Relaxed structures from a DFT study of La on Hf's site in HfO2 (P21/c)

They can include metastable forms and reference structures, such as a clean host or a free molecule. Learned potentials proposed many of the starting structures, and made any amorphous part.

A periodic cell (Hf47LaO96, net moment 1 μB), relaxed in HSE06:
144
Lattice="-4.2463 10.3485 -5.2284 4.2463 10.3485 5.2284 11.134 -5.1742 -5.2284" pbc="T T T"
Hf 7.785 7.549 -8.93
O 6.319 6.307 -8
O 6.74 9.14 -7.808
O 6.701 3.861 -7.712
O 2.901 6.876 -7.153
O 8.532 1.724 -7.05
O 8.53 6.896 -7.032
Hf 5.128 2.788 -6.753
La 4.995 7.862 -6.704
Hf 0.002 8.009 -6.745
Hf 7.353 0.228 -6.338
Hf 7.399 5.355 -6.305
Hf 7.319 10.542 -6.316
Hf 2.181 10.612 -6.306
Hf 2.156 5.237 -6.204
O 9.087 -0.832 -6.091
O 3.962 4.347 -6.042
O 9.093 4.283 -6.025
O -1.196 9.481 -6.028
O 9.055 9.476 -6.03
O 3.883 9.659 -5.983
O 10.892 -3.844 -5.355
O 5.759 1.317 -5.351
O 10.9 1.326 -5.341
O 0.636 6.484 -5.324
O 10.911 6.505 -5.343
O 0.605 11.705 -5.334
O 5.77 11.699 -5.332
O 10.9 11.682 -5.343
O 5.895 6.361 -5.197
O 6.251 3.798 -5.111
O 1.116 9.019 -5.122
O 6.284 9.071 -5.019
O 3.017 6.09 -4.466
O 8.086 0.888 -4.448
O 8.179 6.083 -4.431
O -2.169 11.217 -4.432
O 8.102 11.247 -4.434
O 2.905 11.258 -4.374
Hf 9.81 -0.221 -4.162
Hf 9.807 10.142 -4.157
Hf 9.809 15.286 -4.155
Hf 4.718 4.951 -4.107
Hf 9.829 4.958 -4.133
Hf -0.459 10.139 -4.139
Hf 4.649 10.172 -4.126
Hf 6.913 2.365 -3.705
Hf 12.024 2.359 -3.696
Hf 1.777 7.549 -3.703
Hf 6.918 7.54 -3.685
Hf 12.026 7.546 -3.707
Hf 1.733 12.738 -3.691
Hf 6.913 12.716 -3.704
Hf 12.026 12.73 -3.696
O 8.544 -1.702 -3.596
O 3.469 3.47 -3.421
O 8.621 3.474 -3.412
O -1.629 8.633 -3.418
O 3.498 8.63 -3.429
O 8.624 8.652 -3.413
O -1.611 13.793 -3.425
O 3.472 13.812 -3.409
O 8.618 13.813 -3.407
O 5.269 16.841 -2.783
O 5.305 1.297 -2.741
O 10.427 1.27 -2.726
O 0.203 6.428 -2.726
O 5.32 6.438 -2.688
O 10.471 6.429 -2.731
O 0.189 11.598 -2.719
O 5.321 11.626 -2.719
O 10.454 11.6 -2.728
O 5.79 -1.202 -2.54
O 0.677 3.92 -2.507
O 5.802 3.937 -2.496
O 10.944 3.915 -2.498
O 0.689 9.087 -2.508
O 5.789 9.097 -2.467
O 10.946 9.097 -2.523
O 0.678 14.28 -2.492
O 5.779 14.279 -2.498
O 2.508 1.715 -1.807
O 12.764 1.695 -1.819
O 7.613 1.762 -1.805
O 2.516 6.881 -1.829
O 7.652 6.878 -1.817
O 12.762 6.9 -1.801
O 2.486 12.081 -1.788
O 7.63 12.076 -1.803
O 2.535 17.242 -1.803
Hf 9.35 7.996 -1.561
Hf -0.892 2.801 -1.529
Hf 4.223 2.814 -1.533
Hf 9.362 2.793 -1.536
Hf -0.874 7.963 -1.533
Hf 4.235 7.976 -1.522
Hf 4.197 13.127 -1.528
Hf -0.895 13.151 -1.521
Hf 1.325 0.213 -1.08
Hf 1.332 5.382 -1.089
Hf 6.45 5.4 -1.074
Hf 11.597 5.384 -1.098
Hf 1.328 10.553 -1.082
Hf 6.443 10.562 -1.084
Hf 1.339 15.743 -1.087
O 3.053 4.311 -0.803
O 8.171 4.296 -0.792
O 13.306 4.293 -0.816
O 3.054 9.48 -0.807
O 8.147 9.469 -0.799
O 3.063 14.663 -0.801
O 10.01 6.512 -0.154
O 4.894 6.513 -0.095
O 4.87 11.674 -0.108
O 10.454 9.051 0.042
O 0.244 3.832 0.082
O 10.493 3.848 0.113
O 5.364 3.859 0.114
O 0.261 9.005 0.11
O 5.36 9.018 0.13
O 0.243 14.192 0.106
O 5.341 14.16 0.138
O 0.24 19.362 0.113
O 2.076 6.045 0.796
O 12.328 6.048 0.805
O 7.223 6.064 0.805
O 2.067 11.201 0.816
O 7.186 11.225 0.806
O 2.061 16.383 0.816
Hf 8.901 4.916 1.056
Hf 3.789 4.965 1.092
Hf 3.785 10.124 1.092
Hf 8.904 10.161 1.08
Hf 3.762 15.311 1.106
Hf 11.106 7.601 1.357
Hf 6.026 7.558 1.541
Hf 6.008 12.701 1.552
O 2.613 8.616 1.809
O 7.733 8.652 1.825
O 2.62 13.782 1.794
O 4.457 6.431 2.508
O 4.443 11.593 2.506
O 4.921 9.087 2.736
Hf 3.346 7.961 3.694

A periodic cell (Hf47LaO96, charge -1), relaxed in HSE06:
144
Lattice="-4.2463 10.3485 -5.2284 4.2463 10.3485 5.2284 11.134 -5.1742 -5.2284" pbc="T T T"
Hf 7.801 7.549 -8.943
O 6.353 6.302 -8.015
O 6.799 9.174 -7.834
O 6.701 3.858 -7.705
O 3.154 6.84 -7.137
O 8.533 1.721 -7.044
O 8.534 6.902 -7.027
Hf -0.007 7.968 -6.772
Hf 5.117 2.796 -6.744
La 5.078 7.901 -6.707
Hf 7.35 0.219 -6.32
Hf 2.166 5.351 -6.314
Hf 7.401 5.352 -6.301
Hf 2.187 10.599 -6.295
Hf 7.332 10.562 -6.313
O 9.096 -0.826 -6.096
O 3.94 4.313 -6.028
O 9.097 4.285 -6.02
O -1.191 9.474 -6.031
O 9.064 9.483 -6.027
O 3.9 9.677 -5.974
O 10.903 -3.846 -5.365
O 5.757 1.315 -5.343
O 10.905 1.33 -5.346
O 0.636 6.498 -5.333
O 10.913 6.509 -5.337
O 0.61 11.702 -5.331
O 5.775 11.712 -5.328
O 10.899 11.685 -5.337
O 5.907 6.359 -5.187
O 6.255 3.799 -5.112
O 1.12 9.016 -5.12
O 6.32 9.101 -4.987
O 2.989 6.075 -4.458
O 8.092 0.899 -4.445
O 8.191 6.089 -4.425
O -2.155 11.218 -4.438
O 2.905 11.255 -4.362
O 8.116 11.263 -4.438
Hf 9.809 -0.225 -4.163
Hf 9.816 15.287 -4.153
Hf 4.691 4.952 -4.128
Hf 9.833 4.958 -4.126
Hf -0.45 10.131 -4.146
Hf 9.803 10.142 -4.144
Hf 4.657 10.174 -4.12
Hf 6.908 2.367 -3.699
Hf 12.02 2.36 -3.696
Hf 1.784 7.546 -3.71
Hf 6.927 7.541 -3.671
Hf 12.03 7.548 -3.699
Hf 1.742 12.742 -3.682
Hf 6.907 12.73 -3.704
Hf 12.028 12.722 -3.69
O 8.546 -1.683 -3.596
O 3.475 3.461 -3.415
O 8.619 3.478 -3.412
O -1.63 8.635 -3.414
O 3.503 8.63 -3.43
O 8.636 8.652 -3.394
O -1.595 13.784 -3.429
O 3.472 13.817 -3.402
O 8.622 13.817 -3.404
O 5.174 16.772 -2.769
O 5.312 1.275 -2.734
O 10.423 1.281 -2.723
O 0.205 6.429 -2.732
O 5.318 6.44 -2.689
O 10.473 6.43 -2.717
O 0.194 11.598 -2.715
O 5.324 11.626 -2.717
O 10.461 11.59 -2.721
O 5.789 -1.236 -2.516
O 0.684 3.922 -2.516
O 5.794 3.932 -2.501
O 10.944 3.918 -2.495
O 0.688 9.09 -2.505
O 5.791 9.096 -2.457
O 10.953 9.089 -2.502
O 0.678 14.283 -2.486
O 5.796 14.261 -2.505
O 2.509 1.716 -1.814
O 12.769 1.704 -1.821
O 7.607 1.769 -1.795
O 2.512 6.888 -1.823
O 7.653 6.885 -1.804
O 12.774 6.896 -1.806
O 2.491 12.088 -1.778
O 7.641 12.057 -1.817
O 2.488 17.261 -1.796
Hf -0.886 2.801 -1.535
Hf 4.225 2.808 -1.533
Hf 9.354 2.81 -1.526
Hf -0.873 7.963 -1.534
Hf 4.234 7.977 -1.521
Hf 9.367 7.991 -1.529
Hf 4.217 13.146 -1.524
Hf -0.893 13.153 -1.516
Hf 1.338 0.212 -1.087
Hf 1.333 5.383 -1.094
Hf 6.444 5.397 -1.08
Hf 11.596 5.389 -1.083
Hf 1.332 10.561 -1.084
Hf 6.452 10.564 -1.082
Hf 1.333 15.746 -1.081
O 3.051 4.308 -0.806
O 8.166 4.314 -0.805
O 13.308 4.29 -0.816
O 3.054 9.486 -0.809
O 8.155 9.466 -0.794
O 3.058 14.671 -0.807
O 4.867 6.514 -0.101
O 10.014 6.508 -0.125
O 4.875 11.674 -0.113
O 0.249 3.827 0.068
O 5.359 3.855 0.114
O 10.489 3.859 0.115
O 0.263 9.008 0.112
O 5.355 9.018 0.132
O 10.461 9.032 0.081
O 0.242 14.194 0.119
O 5.345 14.172 0.117
O 0.245 19.361 0.116
O 2.07 6.039 0.798
O 7.169 6.048 0.799
O 12.342 6.041 0.792
O 2.066 11.203 0.817
O 7.195 11.228 0.8
O 2.069 16.385 0.816
Hf 3.789 4.966 1.089
Hf 8.891 4.956 1.085
Hf 3.786 10.129 1.091
Hf 8.913 10.142 1.085
Hf 3.785 15.307 1.09
Hf 11.104 7.54 1.474
Hf 6.01 7.554 1.535
Hf 6.011 12.716 1.528
O 2.613 8.618 1.805
O 7.715 8.652 1.815
O 2.627 13.784 1.788
O 4.437 6.43 2.505
O 4.449 11.601 2.493
O 4.912 9.094 2.735
Hf 3.351 7.967 3.697

A periodic cell (Hf47LaO96, net moment 1 μB), relaxed in DD-r2SCAN (22% exact exchange):
144
Lattice="-4.2408 10.328 -5.2028 4.2408 10.328 5.2028 11.0645 -5.164 -5.2028" pbc="T T T"
Hf 7.723 7.537 -8.887
O 6.266 6.291 -7.957
O 6.692 9.124 -7.773
O 6.655 3.857 -7.681
O 2.835 6.908 -7.086
O 8.456 1.747 -6.995
O 8.455 6.906 -6.978
Hf 5.085 2.782 -6.722
La 4.946 7.841 -6.665
Hf -0.011 7.988 -6.714
Hf 7.301 0.226 -6.309
Hf 7.346 5.342 -6.275
Hf 7.266 10.517 -6.285
Hf 2.152 10.588 -6.279
Hf 2.124 5.226 -6.186
O 9.046 -0.803 -6.084
O 9.053 4.3 -6.017
O 3.946 4.377 -6.047
O -1.186 9.485 -6.021
O 9.013 9.481 -6.02
O 3.875 9.679 -5.985
O 10.82 -3.834 -5.323
O 5.712 1.319 -5.321
O 10.828 1.326 -5.309
O 0.609 6.473 -5.292
O 10.839 6.495 -5.312
O 0.583 11.685 -5.305
O 5.724 11.681 -5.299
O 10.829 11.662 -5.313
O 5.854 6.352 -5.165
O 6.213 3.791 -5.094
O 1.108 8.999 -5.107
O 6.25 9.053 -4.999
O 8.019 0.862 -4.405
O 8.117 6.048 -4.387
O 2.975 6.055 -4.431
O -2.182 11.174 -4.392
O 8.037 11.202 -4.391
O 2.86 11.204 -4.329
Hf 9.754 -0.217 -4.141
Hf 4.685 4.945 -4.09
Hf 9.776 4.951 -4.113
Hf -0.464 10.122 -4.12
Hf 9.752 10.126 -4.136
Hf 4.619 10.156 -4.107
Hf 9.753 15.26 -4.134
Hf 6.869 2.366 -3.688
Hf 11.956 2.357 -3.678
Hf 1.758 7.536 -3.689
Hf 6.876 7.529 -3.667
Hf 11.958 7.534 -3.69
Hf 1.715 12.715 -3.675
Hf 6.868 12.694 -3.686
Hf 11.959 12.709 -3.68
O 8.512 -1.727 -3.606
O 3.46 3.44 -3.43
O 8.589 3.443 -3.418
O -1.61 8.592 -3.425
O 3.493 8.585 -3.443
O 8.593 8.613 -3.416
O -1.595 13.745 -3.428
O 3.464 13.76 -3.414
O 8.586 13.76 -3.413
O 5.239 16.794 -2.754
O 5.267 1.292 -2.723
O 10.365 1.265 -2.707
O 0.191 6.412 -2.707
O 5.281 6.421 -2.671
O 10.409 6.415 -2.711
O 0.176 11.573 -2.701
O 5.282 11.598 -2.7
O 10.391 11.577 -2.709
O 5.764 -1.196 -2.539
O 0.675 3.914 -2.5
O 5.775 3.931 -2.491
O 10.892 3.91 -2.49
O 0.688 9.072 -2.504
O 5.762 9.08 -2.461
O 10.895 9.084 -2.517
O 5.753 14.247 -2.493
O 0.676 14.254 -2.487
O 2.477 1.736 -1.781
O 12.684 1.715 -1.791
O 7.552 1.789 -1.774
O 2.486 6.89 -1.803
O 7.596 6.889 -1.787
O 12.679 6.913 -1.767
O 2.453 12.081 -1.758
O 7.572 12.079 -1.771
O 2.504 17.23 -1.774
Hf 9.305 7.978 -1.555
Hf -0.889 2.793 -1.52
Hf 4.202 2.806 -1.527
Hf 9.315 2.785 -1.529
Hf -0.869 7.944 -1.525
Hf 4.214 7.957 -1.516
Hf -0.891 13.123 -1.513
Hf 4.175 13.097 -1.52
Hf 1.317 0.21 -1.076
Hf 1.323 5.368 -1.085
Hf 6.416 5.386 -1.071
Hf 11.537 5.37 -1.091
Hf 1.319 10.529 -1.079
Hf 6.409 10.539 -1.079
Hf 1.331 15.709 -1.083
O 3.055 4.326 -0.821
O 8.148 4.313 -0.809
O 13.258 4.31 -0.833
O 3.056 9.486 -0.826
O 8.123 9.475 -0.818
O 3.065 14.657 -0.818
O 4.865 6.503 -0.091
O 9.954 6.501 -0.146
O 4.84 11.654 -0.102
O 10.412 9.031 0.035
O 0.252 3.822 0.077
O 5.347 3.848 0.107
O 10.452 3.839 0.107
O 0.271 8.983 0.103
O 5.343 8.999 0.123
O 5.324 14.13 0.13
O 0.252 14.161 0.099
O 0.248 19.323 0.106
O 2.055 6.011 0.81
O 7.175 6.028 0.82
O 12.252 6.011 0.829
O 2.044 11.155 0.832
O 7.137 11.178 0.823
O 2.037 16.325 0.834
Hf 8.866 4.911 1.05
Hf 3.778 4.959 1.086
Hf 3.774 10.108 1.086
Hf 8.867 10.146 1.072
Hf 3.75 15.284 1.102
Hf 11.053 7.59 1.35
Hf 6.002 7.546 1.532
Hf 5.982 12.679 1.543
O 2.625 8.576 1.779
O 7.722 8.608 1.792
O 2.633 13.728 1.765
O 4.439 6.417 2.5
O 4.423 11.568 2.499
O 4.915 9.072 2.717
Hf 3.345 7.943 3.676

A periodic cell (Hf47LaO96, charge -1), relaxed in DD-r2SCAN (22% exact exchange):
144
Lattice="-4.2408 10.328 -5.2028 4.2408 10.328 5.2028 11.0645 -5.164 -5.2028" pbc="T T T"
Hf 7.739 7.535 -8.901
O 6.299 6.283 -7.972
O 6.752 9.156 -7.8
O 6.657 3.851 -7.676
O 3.067 6.886 -7.061
O 8.459 1.74 -6.99
O 8.459 6.91 -6.974
Hf 5.078 2.788 -6.713
Hf -0.02 7.946 -6.74
La 5.029 7.875 -6.669
Hf 7.299 0.214 -6.291
Hf 2.137 5.337 -6.288
Hf 7.349 5.336 -6.272
Hf 7.279 10.535 -6.283
Hf 2.16 10.572 -6.27
O 9.055 -0.801 -6.089
O 3.928 4.342 -6.032
O 9.058 4.299 -6.014
O -1.182 9.476 -6.025
O 9.022 9.485 -6.018
O 3.895 9.698 -5.978
O 10.831 -3.838 -5.334
O 5.711 1.315 -5.313
O 10.833 1.328 -5.315
O 0.609 6.485 -5.302
O 10.842 6.496 -5.307
O 0.589 11.679 -5.303
O 5.73 11.691 -5.295
O 10.828 11.662 -5.308
O 5.866 6.345 -5.155
O 6.22 3.789 -5.094
O 1.112 8.993 -5.105
O 6.287 9.08 -4.969
O 8.027 0.87 -4.402
O 2.945 6.033 -4.415
O 8.13 6.052 -4.383
O -2.168 11.173 -4.4
O 8.053 11.218 -4.396
O 2.86 11.198 -4.317
Hf 9.755 -0.224 -4.143
Hf 4.66 4.944 -4.109
Hf 9.782 4.95 -4.107
Hf -0.454 10.112 -4.128
Hf 9.75 10.124 -4.124
Hf 4.627 10.158 -4.102
Hf 9.762 15.257 -4.133
Hf 6.866 2.365 -3.682
Hf 11.954 2.356 -3.679
Hf 1.766 7.532 -3.696
Hf 6.886 7.528 -3.654
Hf 11.963 7.534 -3.682
Hf 1.724 12.717 -3.668
Hf 6.864 12.706 -3.686
Hf 11.962 12.698 -3.674
O 8.517 -1.713 -3.609
O 3.469 3.425 -3.425
O 8.589 3.445 -3.419
O -1.612 8.592 -3.421
O 3.501 8.582 -3.446
O 8.604 8.611 -3.399
O -1.579 13.734 -3.433
O 3.464 13.761 -3.409
O 8.592 13.762 -3.411
O 5.133 16.727 -2.754
O 5.275 1.27 -2.717
O 10.362 1.273 -2.705
O 0.193 6.411 -2.715
O 5.28 6.422 -2.672
O 10.412 6.414 -2.699
O 0.181 11.571 -2.699
O 5.287 11.597 -2.699
O 10.399 11.565 -2.703
O 5.759 -1.228 -2.515
O 0.684 3.915 -2.51
O 5.767 3.925 -2.497
O 10.895 3.911 -2.489
O 0.689 9.072 -2.502
O 5.765 9.078 -2.452
O 10.903 9.073 -2.497
O 5.77 14.232 -2.5
O 0.677 14.254 -2.482
O 2.479 1.735 -1.787
O 12.69 1.721 -1.794
O 7.547 1.795 -1.765
O 2.481 6.898 -1.798
O 7.597 6.894 -1.775
O 12.692 6.905 -1.774
O 2.46 12.087 -1.75
O 7.584 12.059 -1.785
O 2.459 17.247 -1.769
Hf -0.882 2.791 -1.527
Hf 4.205 2.797 -1.528
Hf 9.308 2.799 -1.52
Hf -0.867 7.942 -1.528
Hf 4.213 7.956 -1.517
Hf 9.322 7.971 -1.523
Hf -0.888 13.122 -1.51
Hf 4.196 13.115 -1.517
Hf 1.331 0.207 -1.084
Hf 1.325 5.369 -1.091
Hf 6.41 5.381 -1.077
Hf 11.537 5.373 -1.076
Hf 1.324 10.535 -1.082
Hf 6.418 10.539 -1.079
Hf 1.325 15.709 -1.078
O 3.054 4.322 -0.826
O 8.144 4.328 -0.826
O 13.261 4.305 -0.832
O 3.057 9.49 -0.83
O 8.132 9.471 -0.814
O 3.059 14.663 -0.824
O 4.84 6.503 -0.098
O 9.961 6.496 -0.121
O 4.846 11.652 -0.108
O 0.259 3.816 0.063
O 5.342 3.842 0.105
O 10.448 3.847 0.107
O 0.274 8.984 0.104
O 5.339 8.997 0.123
O 10.419 9.011 0.074
O 5.33 14.142 0.109
O 0.252 14.161 0.111
O 0.255 19.319 0.108
O 2.051 6.004 0.81
O 7.122 6.009 0.813
O 12.266 5.999 0.82
O 2.045 11.155 0.832
O 7.146 11.18 0.816
O 2.047 16.325 0.832
Hf 8.855 4.946 1.075
Hf 3.779 4.957 1.082
Hf 3.776 10.111 1.084
Hf 8.876 10.125 1.077
Hf 3.774 15.278 1.085
Hf 5.988 7.54 1.526
Hf 11.052 7.53 1.465
Hf 5.986 12.692 1.519
O 2.625 8.577 1.775
O 7.702 8.608 1.782
O 2.639 13.73 1.758
O 4.42 6.413 2.497
O 4.43 11.573 2.486
O 4.907 9.077 2.714
Hf 3.35 7.946 3.678

A periodic cell (Hf47LaO96, net moment 1 μB), relaxed in r2SCAN:
144
Lattice="-4.2421 10.3633 -5.2226 4.2421 10.3633 5.2226 11.0983 -5.1817 -5.2226" pbc="T T T"
Hf 7.754 7.557 -8.925
O 6.291 6.312 -7.99
O 6.725 9.157 -7.804
O 6.686 3.87 -7.707
O 2.891 6.923 -7.11
O 8.49 1.75 -7.02
O 8.486 6.93 -7.002
Hf 5.11 2.795 -6.744
La 4.972 7.874 -6.691
Hf -0.001 8.018 -6.74
Hf 7.326 0.229 -6.333
Hf 7.372 5.363 -6.3
Hf 2.165 10.628 -6.303
Hf 7.292 10.561 -6.311
Hf 2.142 5.258 -6.218
O 9.073 -0.809 -6.107
O 3.961 4.384 -6.065
O 9.081 4.313 -6.042
O -1.182 9.518 -6.046
O 9.04 9.513 -6.045
O 3.893 9.715 -6.006
O 10.851 -3.846 -5.346
O 5.73 1.322 -5.343
O 10.857 1.331 -5.332
O 0.618 6.499 -5.319
O 10.868 6.518 -5.335
O 0.589 11.726 -5.326
O 5.743 11.721 -5.321
O 10.857 11.703 -5.334
O 5.873 6.371 -5.185
O 6.239 3.802 -5.11
O 1.122 9.03 -5.123
O 6.278 9.083 -5.016
O 8.048 0.866 -4.42
O 2.986 6.07 -4.438
O 8.145 6.069 -4.402
O -2.177 11.213 -4.408
O 8.064 11.241 -4.406
O 2.875 11.243 -4.341
Hf 9.784 -0.223 -4.157
Hf 4.702 4.957 -4.103
Hf 9.807 4.963 -4.127
Hf -0.456 10.151 -4.135
Hf 4.637 10.188 -4.12
Hf 9.783 10.155 -4.149
Hf 9.783 15.307 -4.148
Hf 6.89 2.368 -3.702
Hf 11.987 2.361 -3.695
Hf 6.898 7.549 -3.681
Hf 1.767 7.558 -3.705
Hf 11.99 7.555 -3.705
Hf 6.888 12.735 -3.702
Hf 11.99 12.747 -3.695
Hf 1.722 12.755 -3.689
O 8.533 -1.73 -3.618
O 3.505 8.615 -3.458
O 3.474 3.449 -3.443
O 8.612 3.455 -3.432
O -1.611 8.622 -3.439
O 8.617 8.641 -3.43
O -1.596 13.793 -3.443
O 3.475 13.807 -3.428
O 8.609 13.808 -3.427
O 5.221 16.852 -2.784
O 5.281 1.294 -2.735
O 10.39 1.268 -2.719
O 0.192 6.434 -2.722
O 5.293 6.444 -2.682
O 10.435 6.436 -2.723
O 0.177 11.612 -2.713
O 5.296 11.64 -2.713
O 10.415 11.615 -2.721
O 5.784 -1.204 -2.542
O 0.686 3.929 -2.509
O 5.796 3.945 -2.498
O 10.925 3.924 -2.499
O 0.697 9.103 -2.511
O 5.783 9.113 -2.469
O 10.928 9.114 -2.522
O 0.684 14.304 -2.494
O 5.776 14.301 -2.504
O 2.488 1.742 -1.786
O 12.718 1.721 -1.795
O 7.574 1.795 -1.778
O 2.495 6.916 -1.806
O 7.617 6.912 -1.792
O 12.716 6.934 -1.776
O 2.464 12.124 -1.762
O 7.595 12.119 -1.778
O 2.51 17.291 -1.778
Hf 9.332 8.009 -1.556
Hf -0.886 2.807 -1.526
Hf 4.216 2.819 -1.531
Hf 9.341 2.8 -1.533
Hf -0.866 7.976 -1.53
Hf 4.227 7.99 -1.52
Hf 4.19 13.149 -1.524
Hf -0.89 13.172 -1.517
Hf 1.321 0.216 -1.082
Hf 1.327 5.392 -1.092
Hf 6.429 5.409 -1.078
Hf 11.564 5.394 -1.098
Hf 1.322 10.571 -1.085
Hf 6.425 10.58 -1.085
Hf 1.333 15.768 -1.088
O 3.061 4.341 -0.826
O 8.165 4.329 -0.816
O 13.287 4.324 -0.838
O 3.062 9.519 -0.832
O 8.143 9.508 -0.823
O 3.07 14.709 -0.824
O 9.974 6.522 -0.15
O 4.872 6.527 -0.093
O 4.849 11.695 -0.106
O 10.441 9.059 0.043
O 0.257 3.835 0.078
O 5.362 3.862 0.11
O 10.479 3.851 0.108
O 0.276 9.014 0.104
O 5.358 9.029 0.125
O 0.255 14.21 0.102
O 5.34 14.18 0.13
O 0.252 19.389 0.109
O 2.06 6.031 0.815
O 7.189 6.05 0.826
O 12.282 6.032 0.83
O 2.05 11.194 0.836
O 7.155 11.217 0.827
O 2.044 16.383 0.837
Hf 8.883 4.923 1.056
Hf 3.786 4.971 1.091
Hf 3.782 10.139 1.092
Hf 8.889 10.174 1.079
Hf 3.761 15.332 1.104
Hf 11.07 7.6 1.366
Hf 6.008 7.569 1.536
Hf 5.993 12.72 1.544
O 2.626 8.606 1.784
O 7.73 8.641 1.797
O 2.634 13.778 1.769
O 4.439 6.438 2.507
O 4.427 11.608 2.505
O 4.924 9.104 2.729
Hf 3.348 7.976 3.692

A periodic cell (Hf47LaO96, charge -1), relaxed in r2SCAN:
144
Lattice="-4.2421 10.3633 -5.2226 4.2421 10.3633 5.2226 11.0983 -5.1817 -5.2226" pbc="T T T"
Hf 7.77 7.557 -8.938
O 6.323 6.305 -8.005
O 6.786 9.189 -7.829
O 6.688 3.865 -7.702
O 3.092 6.904 -7.09
O 8.492 1.746 -7.015
O 8.49 6.934 -6.998
Hf -0.007 7.978 -6.765
Hf 5.101 2.802 -6.736
La 5.056 7.906 -6.696
Hf 7.324 0.22 -6.317
Hf 2.148 5.358 -6.313
Hf 7.376 5.358 -6.297
Hf 2.173 10.613 -6.295
Hf 7.304 10.576 -6.309
O 9.083 -0.806 -6.113
O 3.943 4.354 -6.055
O -1.177 9.508 -6.05
O 9.087 4.314 -6.039
O 9.05 9.517 -6.043
O 3.91 9.728 -6
O 10.862 -3.85 -5.356
O 5.729 1.32 -5.335
O 10.863 1.332 -5.337
O 0.616 6.508 -5.324
O 10.871 6.519 -5.33
O 0.595 11.72 -5.325
O 5.749 11.732 -5.318
O 10.858 11.703 -5.33
O 5.885 6.366 -5.177
O 6.246 3.801 -5.111
O 1.126 9.023 -5.123
O 6.314 9.11 -4.985
O 8.054 0.874 -4.418
O 2.96 6.053 -4.429
O 8.157 6.073 -4.398
O -2.163 11.211 -4.414
O 8.081 11.256 -4.411
O 2.876 11.238 -4.332
Hf 9.786 -0.229 -4.158
Hf 4.678 4.957 -4.123
Hf 9.812 4.962 -4.12
Hf -0.446 10.142 -4.143
Hf 4.646 10.187 -4.116
Hf 9.781 10.154 -4.138
Hf 9.791 15.304 -4.147
Hf 6.886 2.368 -3.698
Hf 11.985 2.36 -3.695
Hf 6.906 7.549 -3.669
Hf 1.774 7.553 -3.712
Hf 11.995 7.555 -3.698
Hf 6.884 12.745 -3.702
Hf 11.993 12.737 -3.69
Hf 1.731 12.756 -3.684
O 8.54 -1.716 -3.623
O 3.511 8.613 -3.459
O 3.48 3.437 -3.44
O 8.612 3.457 -3.433
O -1.612 8.622 -3.436
O 8.628 8.64 -3.414
O -1.579 13.781 -3.448
O 3.475 13.809 -3.423
O 8.614 13.81 -3.425
O 5.145 16.784 -2.766
O 5.288 1.274 -2.73
O 10.386 1.278 -2.717
O 0.194 6.433 -2.727
O 5.292 6.444 -2.685
O 10.437 6.435 -2.711
O 0.182 11.61 -2.711
O 5.299 11.637 -2.712
O 10.424 11.604 -2.715
O 5.78 -1.232 -2.522
O 0.693 3.929 -2.518
O 5.788 3.94 -2.504
O 10.928 3.925 -2.496
O 0.698 9.104 -2.51
O 5.785 9.11 -2.46
O 10.936 9.105 -2.504
O 0.686 14.304 -2.49
O 5.791 14.281 -2.508
O 2.489 1.74 -1.792
O 12.724 1.727 -1.799
O 7.57 1.8 -1.771
O 2.491 6.921 -1.802
O 7.619 6.918 -1.781
O 12.727 6.928 -1.78
O 2.47 12.127 -1.755
O 7.606 12.099 -1.791
O 2.47 17.306 -1.774
Hf -0.879 2.805 -1.532
Hf 4.219 2.812 -1.532
Hf 9.334 2.814 -1.524
Hf -0.864 7.974 -1.532
Hf 4.227 7.988 -1.52
Hf 9.348 8.004 -1.527
Hf -0.886 13.172 -1.514
Hf 4.209 13.164 -1.522
Hf 1.334 0.213 -1.089
Hf 1.329 5.392 -1.097
Hf 6.425 5.404 -1.083
Hf 11.563 5.397 -1.082
Hf 1.327 10.576 -1.088
Hf 6.432 10.58 -1.085
Hf 1.328 15.768 -1.084
O 3.06 4.336 -0.831
O 8.162 4.344 -0.83
O 13.29 4.319 -0.837
O 3.063 9.522 -0.834
O 8.15 9.503 -0.819
O 3.065 14.712 -0.829
O 4.847 6.526 -0.1
O 9.98 6.519 -0.123
O 4.854 11.692 -0.111
O 0.263 3.829 0.064
O 5.358 3.855 0.107
O 10.475 3.86 0.11
O 0.278 9.014 0.106
O 5.354 9.027 0.126
O 10.447 9.042 0.077
O 0.256 14.209 0.113
O 5.344 14.189 0.112
O 0.259 19.385 0.111
O 2.056 6.024 0.816
O 7.138 6.03 0.817
O 12.296 6.022 0.823
O 2.051 11.194 0.837
O 7.163 11.218 0.821
O 2.053 16.382 0.836
Hf 3.788 4.97 1.087
Hf 8.874 4.958 1.082
Hf 3.784 10.141 1.09
Hf 8.897 10.155 1.083
Hf 3.783 15.325 1.09
Hf 5.997 7.561 1.53
Hf 11.074 7.55 1.469
Hf 5.997 12.731 1.522
O 2.626 8.607 1.78
O 7.715 8.637 1.787
O 2.64 13.778 1.763
O 4.422 6.435 2.504
O 4.433 11.613 2.493
O 4.917 9.109 2.727
Hf 3.354 7.979 3.693
